Relaxed crystal structures

MgZr3Os2 (P4/mmm), relaxed in r2SCAN:
{"group": "P4/mmm", "cell": {"a": 3.305, "c": 10.286}, "sites": [["Mg", "1a", 0, 0, 0], ["Zr", "1d", 0.5, 0.5, 0.5], ["Zr", "2h", 0.5, 0.5, 0.186], ["Os", "2g", 0, 0, 0.3397]]}

MgZrPd2 (Fm-3m), relaxed in r2SCAN:
{"group": "Fm-3m", "cell": {"a": 6.518}, "sites": [["Mg", "4a", 0, 0, 0], ["Zr", "4b", 0.5, 0.5, 0.5], ["Pd", "8c", 0.25, 0.25, 0.25]]}

MgZr3Pd4 (Im-3m), relaxed in r2SCAN:
{"group": "Im-3m", "cell": {"a": 6.61}, "sites": [["Mg", "2a", 0, 0, 0], ["Zr", "6b", 0, 0.5, 0.5], ["Pd", "8c", 0.25, 0.25, 0.25]]}

MgZrAu2 (Fm-3m), relaxed in r2SCAN:
{"group": "Fm-3m", "cell": {"a": 6.691}, "sites": [["Mg", "4a", 0, 0, 0], ["Zr", "4b", 0.5, 0.5, 0.5], ["Au", "8c", 0.25, 0.25, 0.25]]}

Mg3ZrAu4 (Im-3m), relaxed in r2SCAN:
{"group": "Im-3m", "cell": {"a": 6.643}, "sites": [["Zr", "2a", 0, 0, 0], ["Mg", "6b", 0, 0.5, 0.5], ["Au", "8c", 0.25, 0.25, 0.25]]}

Mg7ZrAu8 (Pm-3m), relaxed in r2SCAN:
{"group": "Pm-3m", "cell": {"a": 6.597}, "sites": [["Zr", "1a", 0, 0, 0], ["Mg", "1b", 0.5, 0.5, 0.5], ["Mg", "3c", 0, 0.5, 0.5], ["Mg", "3d", 0.5, 0, 0], ["Au", "8g", 0.251, 0.251, 0.251]]}

MgZr2Nb5 (P4/mmm), relaxed in r2SCAN:
{"group": "P4/mmm", "cell": {"a": 3.334, "c": 14.285}, "sites": [["Mg", "1a", 0, 0, 0], ["Zr", "2h", 0.5, 0.5, 0.1478], ["Nb", "2g", 0, 0, 0.275], ["Nb", "2h", 0.5, 0.5, 0.3836], ["Nb", "1b", 0, 0, 0.5]]}

MgZr3Nb6 (P4/mmm), relaxed in r2SCAN:
{"group": "P4/mmm", "cell": {"a": 3.341, "c": 17.894}, "sites": [["Mg", "1a", 0, 0, 0], ["Zr", "2h", 0.5, 0.5, 0.1166], ["Nb", "2g", 0, 0, 0.2187], ["Nb", "2h", 0.5, 0.5, 0.3066], ["Nb", "2g", 0, 0, 0.395], ["Zr", "1d", 0.5, 0.5, 0.5]]}

MgZr3Nb6 (P4mm), relaxed in r2SCAN:
{"group": "P4mm", "cell": {"a": 3.312, "c": 18.279}, "sites": [["Mg", "1a", 0, 0, 0], ["Zr", "1b", 0.5, 0.5, 0.1167], ["Zr", "1a", 0, 0, 0.2321], ["Nb", "1b", 0.5, 0.5, 0.3361], ["Nb", "1a", 0, 0, 0.4222], ["Nb", "1b", 0.5, 0.5, 0.5122], ["Nb", "1a", 0, 0, 0.6038], ["Nb", "1b", 0.5, 0.5, 0.6949], ["Nb", "1a", 0, 0, 0.7812], ["Zr", "1b", 0.5, 0.5, 0.8814]]}

MgZr3Nb5 (I4mm), relaxed in r2SCAN:
{"group": "I4mm", "cell": {"a": 3.326, "c": 33.016}, "sites": [["Mg", "2a", 0, 0, 0], ["Zr", "2a", 0, 0, 0.5646], ["Zr", "2a", 0, 0, 0.1278], ["Nb", "2a", 0, 0, 0.6851], ["Nb", "2a", 0, 0, 0.2318], ["Nb", "2a", 0, 0, 0.7819], ["Nb", "2a", 0, 0, 0.3326], ["Nb", "2a", 0, 0, 0.8798], ["Zr", "2a", 0, 0, 0.4347]]}

MgZr4Nb5 (P4/mmm), relaxed in r2SCAN:
{"group": "P4/mmm", "cell": {"a": 3.323, "c": 18.613}, "sites": [["Mg", "1a", 0, 0, 0], ["Zr", "2h", 0.5, 0.5, 0.1146], ["Zr", "2g", 0, 0, 0.2264], ["Nb", "2h", 0.5, 0.5, 0.328], ["Nb", "2g", 0, 0, 0.4107], ["Nb", "1d", 0.5, 0.5, 0.5]]}
